Relaxed structures from a DFT study of Pb on Zr's site in ZrO2 (P21/c)

They can include metastable forms and reference structures, such as a clean host or a free molecule. Learned potentials proposed many of the starting structures, and made any amorphous part.

A periodic cell (O96PbZr47, charge +1, net moment 1 μB), relaxed in HSE06:
144
Lattice="-4.2653 -10.3944 -5.2491 4.2653 -10.3944 5.2491 -11.1837 5.1972 5.2491" pbc="T T T"
Zr -3.375 -10.185 -3.73
O -4.969 -9.085 -2.799
O -4.486 -11.741 -2.51
O -4.51 -6.511 -2.535
O -2.59 -14.688 -1.844
O -7.748 -9.495 -1.844
O -2.639 -9.549 -1.78
O -2.606 -4.323 -1.829
Zr -6.055 -10.631 -1.549
Zr -6.081 -5.394 -1.529
Zr -3.803 -13.224 -1.104
Zr -8.954 -8.017 -1.104
Pb -3.818 -7.945 -1.118
O -2.101 -17.291 -0.795
O -7.267 -12.095 -0.791
O -2.1 -12.105 -0.781
O -12.406 -6.879 -0.769
O -7.247 -6.896 -0.778
O -2.042 -6.933 -0.714
O -0.225 -19.526 -0.136
O -5.382 -14.335 -0.121
O -0.221 -14.326 -0.126
O -10.518 -9.125 -0.122
O -5.321 -9.146 -0.102
O -0.227 -9.123 -0.101
O -10.529 -3.93 -0.115
O -5.385 -3.922 -0.125
O -0.217 -3.927 -0.125
O -4.944 -11.689 0.109
O -10.064 -6.46 0.123
O -4.928 -6.439 0.13
O -3.046 -13.91 0.774
O -8.176 -8.71 0.781
O -13.354 -3.502 0.801
O -8.188 -3.501 0.773
O -3.041 -3.503 0.781
Zr -1.355 -17.975 1.078
Zr -6.52 -12.796 1.091
Zr -1.347 -12.787 1.09
O -3.014 -8.716 1.085
Zr -11.635 -7.563 1.105
Zr -6.507 -7.571 1.114
Zr -11.651 -2.385 1.11
Zr -6.493 -2.37 1.097
Zr -1.335 -2.386 1.094
Zr -1.245 -7.546 1.171
Zr -4.261 -15.375 1.52
Zr 0.904 -15.37 1.515
Zr -4.315 -10.272 1.532
Zr -9.401 -10.177 1.521
Zr 0.926 -10.18 1.521
Zr -9.407 -4.972 1.525
Zr -4.237 -4.965 1.534
Zr 0.926 -4.958 1.527
Zr -4.255 0.215 1.525
O -2.555 -16.487 1.837
O -7.693 -11.301 1.844
O -7.702 -6.096 1.838
O -2.526 -6.089 1.848
O -2.552 -0.912 1.833
O -2.57 -11.344 1.861
O -12.844 -6.086 1.859
O -7.708 -0.916 1.857
O -5.827 -14.252 2.506
O -0.663 -14.26 2.499
O -10.963 -9.057 2.5
O -5.817 -9.073 2.516
O -0.624 -9.064 2.52
O -10.975 -3.864 2.514
O -5.82 -3.856 2.501
O -0.661 -3.869 2.502
O -5.817 1.335 2.498
O -5.362 -16.923 2.746
O -10.504 -11.731 2.743
O -0.207 -11.731 2.743
O -10.508 -6.526 2.749
O -5.375 -6.52 2.743
O -10.513 -1.332 2.75
O -5.368 -1.328 2.737
O -5.361 -11.717 2.754
O -0.192 -6.527 2.757
O -3.386 -9.367 3.264
O -8.631 -14.688 3.404
O -3.491 -14.666 3.403
O -8.64 -9.492 3.409
O 1.678 -9.506 3.415
O -8.638 -4.287 3.405
O -3.488 -4.289 3.408
O -8.62 0.93 3.382
Zr -6.932 -15.815 3.724
Zr -12.071 -10.614 3.72
Zr -6.957 -10.611 3.736
Zr -1.73 -10.639 3.71
Zr -12.076 -5.417 3.743
Zr -6.945 -5.404 3.723
Zr -1.788 -5.411 3.728
Zr -12.071 -0.208 3.721
Zr -6.935 -0.216 3.723
Zr -9.843 -13.218 4.15
Zr -9.842 -8.01 4.147
Zr -4.72 -7.971 4.146
Zr -4.705 -2.816 4.143
Zr -9.832 2.385 4.147
Zr -4.701 -13.207 4.163
Zr 0.468 -13.225 4.15
Zr 0.472 -8.028 4.159
Zr -9.839 -2.812 4.152
O -8.148 -12.09 4.478
O 2.171 -12.108 4.455
O -3.025 -12.016 4.48
O -8.133 -6.894 4.462
O -3.009 -6.871 4.472
O -8.14 -1.688 4.469
O -6.261 -9.122 5.125
O -1.11 -9.145 5.121
O -6.267 -3.936 5.127
O -10.955 -11.657 5.365
O -5.818 -11.658 5.375
O -0.65 -11.67 5.359
O -10.953 -6.462 5.371
O -5.796 -6.471 5.363
O -0.664 -6.474 5.37
O -10.932 -1.25 5.38
O -5.802 -1.266 5.366
O -10.952 3.933 5.369
O -3.895 -8.761 5.947
O -9.073 -8.701 6.035
O 1.213 -8.7 6.031
O -9.075 -3.495 6.036
O -3.936 -3.514 6.025
O -9.066 1.704 6.028
Zr -7.374 -7.584 6.346
Zr -2.226 -7.583 6.337
Zr -7.37 -2.378 6.349
Zr -5.13 -10.182 6.768
Zr -5.136 -4.985 6.779
O -8.595 -11.314 7.116
O -8.567 -6.101 7.081
O -3.443 -6.13 7.098
O -8.567 -0.896 7.087
O -6.699 -3.869 7.748
O -6.705 -9.073 7.751
O -6.241 -6.54 7.988
Zr -7.81 -5.422 8.972

A periodic cell (O96PbZr47), relaxed in HSE06:
144
Lattice="-4.2653 -10.3944 -5.2491 4.2653 -10.3944 5.2491 -11.1837 5.1972 5.2491" pbc="T T T"
Zr -3.37 -10.18 -3.744
O -4.971 -9.097 -2.806
O -4.483 -11.742 -2.511
O -4.501 -6.53 -2.519
O -2.613 -9.546 -1.857
O -2.605 -14.697 -1.831
O -7.762 -9.503 -1.835
O -2.606 -4.304 -1.837
Zr -6.045 -10.615 -1.536
Zr -6.073 -5.406 -1.523
Zr -3.806 -13.212 -1.1
Zr -8.959 -8.017 -1.1
Pb -3.791 -7.977 -1.083
O -2.103 -17.301 -0.8
O -7.249 -12.097 -0.792
O -2.093 -12.108 -0.79
O -12.396 -6.899 -0.794
O -7.257 -6.898 -0.786
O -2.019 -6.89 -0.771
O -0.227 -19.525 -0.143
O -5.379 -14.326 -0.122
O -0.226 -14.328 -0.121
O -10.529 -9.13 -0.121
O -5.4 -9.131 -0.111
O -0.224 -9.134 -0.113
O -10.532 -3.931 -0.12
O -5.385 -3.92 -0.123
O -0.223 -3.927 -0.123
O -4.919 -11.655 0.12
O -10.07 -6.459 0.121
O -4.945 -6.424 0.136
O -3.052 -13.888 0.792
O -8.204 -8.688 0.794
O -3.024 -8.697 0.849
O -13.351 -3.492 0.784
O -8.202 -3.493 0.792
O -3.049 -3.496 0.788
Zr -1.353 -17.982 1.084
Zr -6.492 -12.771 1.096
Zr -1.341 -12.778 1.099
Zr -11.637 -7.573 1.1
Zr -6.504 -7.575 1.109
Zr -1.306 -7.573 1.13
Zr -11.646 -2.379 1.1
Zr -6.492 -2.382 1.098
Zr -1.342 -2.382 1.097
Zr -4.255 -15.372 1.521
Zr 0.905 -15.37 1.52
Zr -9.403 -10.176 1.526
Zr -4.249 -10.185 1.538
Zr 0.903 -10.181 1.526
Zr -9.404 -4.975 1.528
Zr -4.245 -4.97 1.535
Zr 0.909 -4.97 1.526
Zr -4.257 0.214 1.529
O -2.542 -16.482 1.83
O -7.693 -11.287 1.834
O -2.542 -11.299 1.842
O -12.836 -6.092 1.831
O -7.696 -6.087 1.838
O -2.537 -6.09 1.838
O -7.689 -0.891 1.831
O -2.552 -0.905 1.833
O -5.824 -14.255 2.502
O -0.671 -14.264 2.501
O -10.97 -9.058 2.505
O -5.823 -9.061 2.504
O -0.666 -9.066 2.515
O -10.971 -3.86 2.507
O -5.819 -3.861 2.506
O -0.67 -3.869 2.502
O -5.825 1.335 2.505
O -5.362 -16.926 2.745
O -10.51 -11.727 2.744
O -5.366 -11.73 2.746
O -0.211 -11.734 2.745
O -10.509 -6.531 2.747
O -10.506 -1.331 2.743
O -5.365 -1.334 2.745
O -5.366 -6.532 2.751
O -0.206 -6.534 2.751
O -8.64 -14.696 3.413
O -3.502 -14.695 3.415
O -8.642 -9.499 3.415
O -3.501 -9.517 3.434
O 1.66 -9.504 3.414
O -8.643 -4.3 3.418
O -3.49 -4.3 3.422
O -8.643 0.892 3.417
Zr -6.931 -15.808 3.721
Zr -12.081 -10.615 3.724
Zr -6.936 -10.612 3.723
Zr -1.785 -10.621 3.729
Zr -12.081 -5.418 3.726
Zr -6.934 -5.413 3.725
Zr -1.783 -5.415 3.725
Zr -12.064 -0.199 3.715
Zr -6.935 -0.219 3.724
Zr -9.841 -13.211 4.145
Zr 0.456 -13.216 4.148
Zr -9.842 -8.014 4.149
Zr -4.691 -8.015 4.15
Zr -9.836 2.385 4.147
Zr -4.7 -13.208 4.154
Zr 0.455 -8.023 4.153
Zr -9.844 -2.816 4.152
Zr -4.693 -2.813 4.152
O -8.135 -12.095 4.46
O -2.988 -12.103 4.461
O 2.164 -12.1 4.456
O -8.132 -6.901 4.457
O -2.982 -6.905 4.456
O -8.131 -1.707 4.456
O -6.263 -9.13 5.126
O -1.121 -9.133 5.131
O -6.262 -3.932 5.127
O -10.958 -11.658 5.368
O -5.807 -11.658 5.37
O -0.657 -11.659 5.369
O -10.952 -6.465 5.372
O -5.803 -6.46 5.369
O -0.656 -6.461 5.369
O -10.933 -1.258 5.38
O -5.804 -1.264 5.369
O -10.956 3.929 5.361
O -9.078 -8.693 6.037
O -3.938 -8.682 6.045
O 1.205 -8.694 6.034
O -9.083 -3.493 6.043
O -3.935 -3.489 6.04
O -9.08 1.709 6.039
Zr -7.37 -7.575 6.342
Zr -2.226 -7.577 6.348
Zr -7.376 -2.38 6.347
Zr -5.13 -10.176 6.771
Zr -5.132 -4.976 6.773
O -8.578 -11.29 7.086
O -8.574 -6.094 7.078
O -3.423 -6.088 7.08
O -8.569 -0.89 7.082
O -6.699 -9.055 7.748
O -6.702 -3.862 7.745
O -6.244 -6.53 7.99
Zr -7.817 -5.42 8.966

A periodic cell (O96PbZr47, charge -2), relaxed in HSE06:
144
Lattice="-4.2653 -10.3944 -5.2491 4.2653 -10.3944 5.2491 -11.1837 5.1972 5.2491" pbc="T T T"
Zr -3.36 -10.199 -3.729
O -5.063 -9.19 -2.921
O -4.637 -6.347 -2.714
O -4.484 -11.77 -2.516
O -2.587 -9.734 -1.878
O -2.602 -14.727 -1.823
O -7.778 -9.518 -1.823
O -2.626 -4.327 -1.825
Zr -6.019 -10.586 -1.522
Zr -6.096 -5.404 -1.539
Zr -3.803 -13.223 -1.098
Zr -8.962 -8.017 -1.106
Pb -3.753 -7.936 -1.119
O -2.107 -17.296 -0.795
O -2.053 -12.18 -0.817
O -7.237 -12.091 -0.787
O -12.372 -6.937 -0.837
O -7.274 -6.924 -0.804
O -1.802 -6.884 -0.724
O -0.208 -19.522 -0.178
O -5.394 -14.331 -0.125
O -0.219 -14.35 -0.117
O -0.209 -9.152 -0.098
O -10.539 -9.148 -0.134
O -10.537 -3.931 -0.115
O -5.394 -3.855 -0.148
O -0.226 -3.926 -0.112
O -5.57 -9.253 0.041
O -4.87 -11.695 0.114
O -10.069 -6.453 0.109
O -5.112 -6.293 0.208
O -3.052 -13.91 0.795
O -8.268 -8.643 0.826
O -13.359 -3.479 0.805
O -8.208 -3.487 0.798
O -3.059 -3.49 0.785
O -2.993 -8.715 1.019
Zr -1.357 -17.974 1.079
Zr -6.478 -12.757 1.089
Zr -1.349 -12.766 1.101
Zr -11.611 -7.596 1.085
Zr -6.502 -7.585 1.107
Zr -1.318 -7.574 1.139
Zr -11.654 -2.376 1.108
Zr -6.489 -2.381 1.083
Zr -1.351 -2.382 1.107
Zr -4.276 -15.379 1.518
Zr 0.873 -15.378 1.516
Zr -9.395 -10.178 1.526
Zr -4.27 -10.159 1.547
Zr 0.903 -10.181 1.531
Zr -9.403 -4.978 1.537
Zr -4.272 -4.953 1.532
Zr 0.924 -4.978 1.528
Zr -4.25 0.212 1.531
O -2.684 -16.559 1.845
O -7.68 -11.268 1.831
O -2.548 -11.311 1.847
O -12.787 -6.123 1.755
O -2.551 -6.066 1.827
O -7.681 -0.871 1.808
O -2.586 -0.942 1.844
O -7.712 -6.085 1.85
O -5.842 -14.249 2.508
O -0.681 -14.192 2.506
O -10.968 -9.072 2.509
O -0.64 -9.073 2.539
O -10.973 -3.858 2.513
O -5.831 -3.855 2.502
O -0.672 -3.881 2.505
O -5.831 1.331 2.498
O -5.839 -9.039 2.577
O -5.391 -16.933 2.742
O -10.487 -11.739 2.724
O -5.373 -11.731 2.747
O -0.196 -11.702 2.748
O -10.48 -6.553 2.737
O -10.497 -1.325 2.733
O -5.368 -1.341 2.739
O -5.371 -6.528 2.779
O -0.218 -6.537 2.753
O -8.648 -14.719 3.426
O -3.523 -14.691 3.416
O -8.651 -9.52 3.439
O 1.682 -9.489 3.413
O -8.65 -4.303 3.426
O -3.501 -4.298 3.442
O -8.656 0.863 3.432
O -3.546 -9.565 3.506
Zr -6.933 -15.808 3.722
Zr -12.064 -10.626 3.716
Zr -6.93 -10.606 3.734
Zr -1.796 -10.614 3.727
Zr -12.072 -5.444 3.7
Zr -6.939 -5.414 3.722
Zr -1.793 -5.417 3.715
Zr -12.041 -0.183 3.722
Zr -6.933 -0.226 3.716
Zr -9.839 -13.21 4.139
Zr 0.452 -13.204 4.135
Zr -4.71 -13.205 4.156
Zr -9.838 -8.019 4.163
Zr -4.706 -8.014 4.165
Zr 0.448 -8.028 4.154
Zr -9.856 -2.806 4.17
Zr -4.681 -2.801 4.154
Zr -9.832 2.386 4.152
O -2.986 -6.919 4.441
O -8.098 -1.738 4.432
O -8.115 -12.115 4.453
O -2.99 -12.115 4.454
O 2.172 -12.094 4.457
O -8.125 -6.908 4.456
O -1.144 -9.122 5.129
O -6.245 -3.933 5.119
O -6.277 -9.136 5.158
O -10.93 -11.676 5.31
O -5.803 -11.657 5.371
O -0.663 -11.635 5.361
O -10.938 -6.481 5.381
O -5.809 -6.457 5.381
O -0.677 -6.461 5.356
O -10.774 -1.255 5.415
O -5.789 -1.261 5.361
O -10.95 3.918 5.364
O 1.184 -8.703 6.02
O -9.059 -3.504 6.042
O -9.071 1.702 6.034
O -9.081 -8.665 6.053
O -3.96 -8.651 6.081
O -3.939 -3.463 6.057
Zr -2.229 -7.579 6.345
Zr -7.363 -2.387 6.335
Zr -7.374 -7.572 6.352
Zr -5.132 -10.175 6.776
Zr -5.127 -4.973 6.767
O -8.581 -11.281 7.079
O -8.563 -6.085 7.081
O -3.413 -6.061 7.054
O -8.535 -0.892 7.08
O -6.693 -3.861 7.73
O -6.684 -9.032 7.756
O -6.233 -6.521 7.997
Zr -7.807 -5.413 8.971

A periodic cell (O96PbZr47, charge +1, net moment 1 μB), relaxed in DD-r2SCAN (20.6% exact exchange):
144
Lattice="-4.2734 -10.3983 -5.2344 4.2734 -10.3983 5.2344 -11.1317 5.1992 5.2344" pbc="T T T"
Zr -3.385 -10.192 -3.714
O -4.974 -9.077 -2.777
O -4.478 -11.742 -2.503
O -4.504 -6.51 -2.538
O -2.61 -14.716 -1.812
O -7.751 -9.521 -1.813
O -2.63 -4.347 -1.799
O -2.662 -9.569 -1.74
Zr -6.044 -10.627 -1.536
Zr -6.071 -5.388 -1.523
Zr -3.802 -13.221 -1.095
Zr -8.937 -8.013 -1.097
Pb -3.819 -7.936 -1.134
O -2.082 -17.323 -0.815
O -7.235 -12.123 -0.807
O -2.082 -12.131 -0.799
O -12.358 -6.906 -0.784
O -7.209 -6.925 -0.797
O -2.031 -6.957 -0.726
O -0.237 -19.534 -0.124
O -5.379 -14.342 -0.11
O -0.231 -14.33 -0.116
O -10.5 -9.128 -0.11
O -5.298 -9.147 -0.093
O -0.235 -9.125 -0.093
O -10.512 -3.934 -0.103
O -5.381 -3.927 -0.115
O -0.228 -3.928 -0.115
O -4.929 -11.692 0.11
O -10.028 -6.46 0.12
O -4.899 -6.442 0.12
O -3.057 -13.887 0.798
O -8.169 -8.688 0.802
O -13.338 -3.475 0.829
O -8.184 -3.478 0.799
O -3.05 -3.479 0.804
Zr -1.351 -17.982 1.073
Zr -6.501 -12.807 1.093
Zr -1.341 -12.793 1.091
O -3.006 -8.699 1.082
Zr -11.598 -7.568 1.106
Zr -6.481 -7.58 1.111
Zr -11.615 -2.391 1.112
Zr -6.471 -2.377 1.098
Zr -1.33 -2.39 1.095
Zr -1.215 -7.54 1.162
Zr -4.248 -15.384 1.518
Zr 0.902 -15.376 1.512
Zr -4.306 -10.284 1.54
Zr -9.373 -10.185 1.519
Zr 0.922 -10.188 1.522
Zr -9.375 -4.981 1.526
Zr -4.221 -4.975 1.531
Zr 0.929 -4.957 1.528
Zr -4.241 0.21 1.523
O -2.527 -16.466 1.811
O -7.651 -11.281 1.822
O -2.546 -11.32 1.832
O -12.787 -6.057 1.838
O -7.653 -6.074 1.814
O -2.496 -6.078 1.827
O -7.663 -0.89 1.835
O -2.521 -0.883 1.811
O -5.812 -14.255 2.51
O -0.663 -14.259 2.501
O -10.933 -9.056 2.503
O -5.81 -9.078 2.511
O -0.626 -9.055 2.519
O -10.942 -3.863 2.517
O -5.801 -3.859 2.503
O -0.66 -3.864 2.506
O -5.8 1.338 2.503
O -5.331 -16.931 2.736
O -10.459 -11.738 2.732
O -5.336 -11.727 2.746
O -0.199 -11.731 2.732
O -10.464 -6.529 2.739
O -5.338 -6.532 2.729
O -0.168 -6.524 2.745
O -10.471 -1.335 2.74
O -5.336 -1.332 2.728
O -3.399 -9.403 3.281
O -8.616 -14.717 3.422
O -3.491 -14.698 3.42
O -8.627 -9.522 3.426
O 1.661 -9.536 3.433
O -8.619 -4.318 3.424
O -3.483 -4.316 3.421
O -8.608 0.901 3.408
Zr -6.901 -15.813 3.717
Zr -12.022 -10.61 3.712
Zr -6.928 -10.61 3.731
Zr -1.733 -10.626 3.701
Zr -12.029 -5.41 3.736
Zr -6.904 -5.406 3.716
Zr -1.769 -5.409 3.722
Zr -12.027 -0.2 3.713
Zr -6.901 -0.21 3.717
Zr -9.805 -13.216 4.143
Zr 0.474 -13.218 4.141
Zr -9.802 -8.006 4.139
Zr -4.68 -7.986 4.133
Zr -9.793 -2.81 4.14
Zr -4.68 -2.813 4.133
Zr -9.793 2.393 4.139
Zr -4.678 -13.208 4.158
Zr 0.48 -8.024 4.151
O -8.092 -12.121 4.449
O 2.196 -12.136 4.424
O -8.077 -6.923 4.429
O -2.964 -6.898 4.445
O -8.081 -1.717 4.436
O -2.985 -12.051 4.452
O -6.23 -9.13 5.119
O -1.101 -9.148 5.116
O -6.241 -3.938 5.121
O -10.899 -11.655 5.345
O -0.626 -11.669 5.342
O -5.756 -6.467 5.346
O -5.76 -1.262 5.348
O -5.777 -11.661 5.359
O -10.897 -6.458 5.352
O -0.634 -6.472 5.351
O -10.871 -1.242 5.358
O -10.897 3.94 5.353
O -9.044 -8.676 6.044
O -3.886 -8.73 5.973
O 1.211 -8.676 6.038
O -9.052 -3.464 6.048
O -3.924 -3.491 6.032
O -9.041 1.74 6.041
Zr -7.327 -7.589 6.33
Zr -2.197 -7.589 6.326
Zr -7.326 -2.383 6.335
Zr -5.094 -10.19 6.756
Zr -5.102 -4.992 6.762
O -8.5 -6.074 7.041
O -8.496 -0.863 7.045
O -8.53 -11.292 7.079
O -3.391 -6.102 7.062
O -6.669 -9.073 7.739
O -6.662 -3.867 7.737
O -6.189 -6.544 7.965
Zr -7.756 -5.417 8.95

A periodic cell (O96PbZr47), relaxed in DD-r2SCAN (20.6% exact exchange):
144
Lattice="-4.2734 -10.3983 -5.2344 4.2734 -10.3983 5.2344 -11.1317 5.1992 5.2344" pbc="T T T"
Zr -3.377 -10.188 -3.729
O -4.973 -9.095 -2.784
O -4.473 -11.748 -2.509
O -4.489 -6.537 -2.517
O -2.624 -14.729 -1.803
O -2.635 -9.574 -1.822
O -7.766 -9.532 -1.806
O -2.626 -4.335 -1.807
Zr -6.033 -10.614 -1.53
Zr -6.058 -5.404 -1.519
Zr -3.802 -13.212 -1.096
Zr -8.939 -8.015 -1.095
Pb -3.786 -7.977 -1.081
O -2.082 -17.333 -0.818
O -7.214 -12.128 -0.81
O -2.072 -12.139 -0.809
O -12.346 -6.928 -0.812
O -7.22 -6.927 -0.805
O -2.001 -6.924 -0.794
O -0.235 -19.535 -0.132
O -5.372 -14.334 -0.114
O -0.234 -14.336 -0.113
O -10.508 -9.136 -0.112
O -5.388 -9.136 -0.105
O -0.232 -9.14 -0.105
O -10.51 -3.936 -0.112
O -5.378 -3.927 -0.114
O -0.231 -3.931 -0.115
O -4.898 -11.657 0.114
O -10.034 -6.459 0.116
O -4.918 -6.428 0.126
O -3.059 -13.868 0.813
O -8.196 -8.667 0.815
O -13.33 -3.467 0.808
O -8.195 -3.469 0.813
O -3.056 -3.471 0.81
O -3.034 -8.672 0.867
Zr -1.343 -17.993 1.083
Zr -6.469 -12.781 1.094
Zr -1.332 -12.788 1.097
Zr -11.6 -7.581 1.098
Zr -6.478 -7.583 1.106
Zr -1.3 -7.582 1.126
Zr -11.607 -2.385 1.099
Zr -6.469 -2.388 1.097
Zr -1.333 -2.388 1.095
Zr -4.238 -15.383 1.518
Zr 0.905 -15.382 1.517
Zr -9.372 -10.185 1.523
Zr -4.232 -10.193 1.532
Zr 0.904 -10.19 1.523
Zr -9.373 -4.982 1.525
Zr -4.229 -4.979 1.531
Zr 0.909 -4.978 1.523
Zr -4.24 0.209 1.526
O -2.51 -16.464 1.804
O -7.646 -11.267 1.808
O -2.51 -11.276 1.815
O -12.776 -6.068 1.806
O -7.648 -6.064 1.81
O -2.505 -6.066 1.811
O -7.642 -0.865 1.805
O -2.52 -0.879 1.806
O -5.806 -14.259 2.503
O -0.667 -14.267 2.503
O -10.937 -9.06 2.505
O -5.805 -9.063 2.504
O -0.663 -9.067 2.515
O -10.939 -3.86 2.508
O -5.801 -3.861 2.507
O -0.667 -3.868 2.503
O -5.807 1.337 2.506
O -5.329 -16.936 2.732
O -10.464 -11.735 2.731
O -5.333 -11.737 2.733
O -0.194 -11.741 2.733
O -10.463 -6.536 2.734
O -5.333 -6.537 2.736
O -0.188 -6.538 2.738
O -10.459 -1.334 2.73
O -5.333 -1.338 2.733
O -8.622 -14.729 3.427
O -3.498 -14.727 3.429
O -8.624 -9.529 3.429
O -3.496 -9.546 3.446
O 1.649 -9.534 3.428
O -8.624 -4.328 3.432
O -3.487 -4.329 3.436
O -8.624 0.867 3.43
Zr -6.896 -15.81 3.712
Zr -12.032 -10.614 3.715
Zr -6.901 -10.611 3.714
Zr -1.765 -10.62 3.719
Zr -12.031 -5.415 3.717
Zr -6.899 -5.411 3.715
Zr -1.763 -5.413 3.715
Zr -12.016 -0.197 3.707
Zr -6.9 -0.214 3.715
Zr -9.799 -13.212 4.135
Zr -4.672 -13.209 4.143
Zr 0.469 -13.216 4.139
Zr -9.8 -8.013 4.139
Zr -4.664 -8.013 4.138
Zr 0.468 -8.021 4.143
Zr -9.802 -2.812 4.141
Zr -4.666 -2.81 4.142
Zr -9.794 2.39 4.137
O -8.076 -12.127 4.426
O -2.943 -12.134 4.427
O 2.194 -12.132 4.422
O -8.074 -6.93 4.423
O -2.938 -6.934 4.421
O -8.074 -1.733 4.423
O -6.233 -9.136 5.119
O -1.106 -9.139 5.124
O -6.233 -3.936 5.12
O -10.899 -11.66 5.347
O -5.762 -11.661 5.349
O -0.628 -11.662 5.349
O -5.759 -6.46 5.348
O -0.627 -6.462 5.349
O -5.761 -1.262 5.349
O -10.897 3.933 5.342
O -10.893 -6.465 5.351
O -10.877 -1.257 5.359
O -9.049 -8.67 6.044
O 1.206 -8.672 6.041
O -9.054 -3.468 6.049
O -3.919 -3.465 6.047
O -9.05 1.735 6.045
O -3.923 -8.661 6.05
Zr -7.324 -7.584 6.326
Zr -2.195 -7.586 6.332
Zr -7.33 -2.386 6.33
Zr -5.092 -10.185 6.753
Zr -5.094 -4.984 6.755
O -8.508 -11.268 7.044
O -8.504 -6.07 7.037
O -3.368 -6.065 7.039
O -8.5 -0.865 7.041
O -6.659 -9.057 7.734
O -6.662 -3.862 7.732
O -6.188 -6.536 7.962
Zr -7.759 -5.417 8.943

A periodic cell (O96PbZr47, charge -2), relaxed in DD-r2SCAN (20.6% exact exchange):
144
Lattice="-4.2734 -10.3983 -5.2344 4.2734 -10.3983 5.2344 -11.1317 5.1992 5.2344" pbc="T T T"
Zr -3.369 -10.206 -3.713
O -5.068 -9.187 -2.9
O -4.633 -6.353 -2.707
O -4.479 -11.778 -2.517
O -2.625 -14.76 -1.789
O -2.624 -9.78 -1.832
O -7.785 -9.546 -1.795
O -2.655 -4.373 -1.781
Zr -6.01 -10.582 -1.517
Zr -6.084 -5.4 -1.533
Zr -3.801 -13.221 -1.094
Zr -8.945 -8.015 -1.101
Pb -3.737 -7.93 -1.12
O -12.323 -6.967 -0.856
O -2.087 -17.33 -0.815
O -2.029 -12.219 -0.84
O -7.206 -12.121 -0.805
O -7.241 -6.951 -0.822
O -1.746 -6.959 -0.772
O -0.218 -19.53 -0.167
O -0.229 -14.358 -0.106
O -5.392 -14.338 -0.117
O -10.519 -9.152 -0.123
O -0.215 -9.164 -0.084
O -10.519 -3.934 -0.104
O -5.391 -3.858 -0.138
O -0.236 -3.928 -0.103
O -5.556 -9.254 0.041
O -4.854 -11.694 0.108
O -10.035 -6.451 0.106
O -5.092 -6.292 0.201
O -3.065 -13.883 0.819
O -8.259 -8.623 0.846
O -8.206 -3.459 0.822
O -3.072 -3.459 0.809
O -13.343 -3.449 0.837
O -3.011 -8.677 1.046
Zr -1.35 -17.986 1.079
Zr -6.459 -12.765 1.088
Zr -1.343 -12.778 1.099
Zr -11.577 -7.599 1.086
Zr -6.479 -7.59 1.102
Zr -1.311 -7.585 1.134
Zr -11.617 -2.38 1.11
Zr -6.47 -2.385 1.083
Zr -1.344 -2.388 1.104
Zr -4.267 -15.387 1.516
Zr 0.875 -15.39 1.514
Zr -9.367 -10.185 1.523
Zr -4.257 -10.165 1.541
Zr 0.904 -10.191 1.529
Zr -9.376 -4.984 1.536
Zr -4.259 -4.959 1.527
Zr 0.923 -4.981 1.529
Zr -4.238 0.208 1.528
O -12.722 -6.082 1.725
O -2.655 -16.535 1.816
O -2.517 -11.282 1.816
O -7.639 -11.247 1.808
O -7.67 -6.061 1.826
O -2.514 -6.034 1.785
O -2.558 -0.915 1.815
O -7.635 -0.841 1.781
O -5.83 -14.249 2.511
O -0.681 -14.198 2.508
O -10.937 -9.07 2.511
O -0.64 -9.074 2.537
O -10.945 -3.856 2.518
O -5.816 -3.854 2.503
O -0.671 -3.878 2.508
O -5.816 1.336 2.5
O -5.823 -9.04 2.574
O -5.362 -16.94 2.731
O -10.443 -11.746 2.713
O -5.343 -11.736 2.733
O -0.183 -11.711 2.735
O -10.438 -6.556 2.726
O -0.202 -6.542 2.74
O -10.447 -1.326 2.719
O -5.34 -1.343 2.726
O -5.34 -6.532 2.764
O -8.634 -14.752 3.444
O -3.525 -14.723 3.432
O 1.667 -9.522 3.43
O -8.636 -4.331 3.444
O -8.639 0.84 3.447
O -8.637 -9.55 3.457
O -3.546 -9.597 3.52
O -3.501 -4.329 3.456
Zr -6.902 -15.808 3.715
Zr -12.017 -10.624 3.709
Zr -6.899 -10.605 3.725
Zr -1.78 -10.612 3.717
Zr -12.027 -5.438 3.696
Zr -6.908 -5.411 3.713
Zr -1.775 -5.412 3.704
Zr -11.995 -0.183 3.718
Zr -6.902 -0.22 3.708
Zr -9.799 -13.209 4.131
Zr -4.685 -13.204 4.146
Zr 0.462 -13.205 4.127
Zr 0.458 -8.024 4.145
Zr -4.657 -2.797 4.143
Zr -9.792 2.393 4.142
Zr -9.8 -8.015 4.154
Zr -4.68 -8.012 4.151
Zr -9.82 -2.8 4.16
O -8.059 -12.148 4.421
O -2.949 -12.146 4.419
O 2.202 -12.13 4.417
O -8.069 -6.939 4.423
O -2.943 -6.95 4.401
O -8.045 -1.763 4.398
O -1.131 -9.129 5.122
O -6.219 -3.936 5.113
O -6.249 -9.14 5.15
O -10.874 -11.676 5.293
O -0.636 -11.638 5.339
O -0.652 -6.46 5.336
O -5.749 -1.257 5.341
O -10.894 3.926 5.344
O -5.762 -11.656 5.351
O -10.883 -6.482 5.361
O -5.767 -6.456 5.359
O -10.719 -1.243 5.398
O 1.182 -8.679 6.028
O -9.045 1.737 6.046
O -9.058 -8.636 6.069
O -3.948 -8.624 6.086
O -9.034 -3.474 6.053
O -3.928 -3.437 6.065
Zr -7.329 -7.58 6.337
Zr -2.202 -7.586 6.329
Zr -7.32 -2.39 6.319
Zr -5.091 -4.979 6.75
Zr -5.095 -10.182 6.758
O -8.508 -11.252 7.036
O -8.491 -6.055 7.037
O -3.36 -6.034 7.012
O -8.466 -0.86 7.039
O -6.647 -9.035 7.744
O -6.655 -3.86 7.718
O -6.179 -6.527 7.969
Zr -7.75 -5.409 8.947
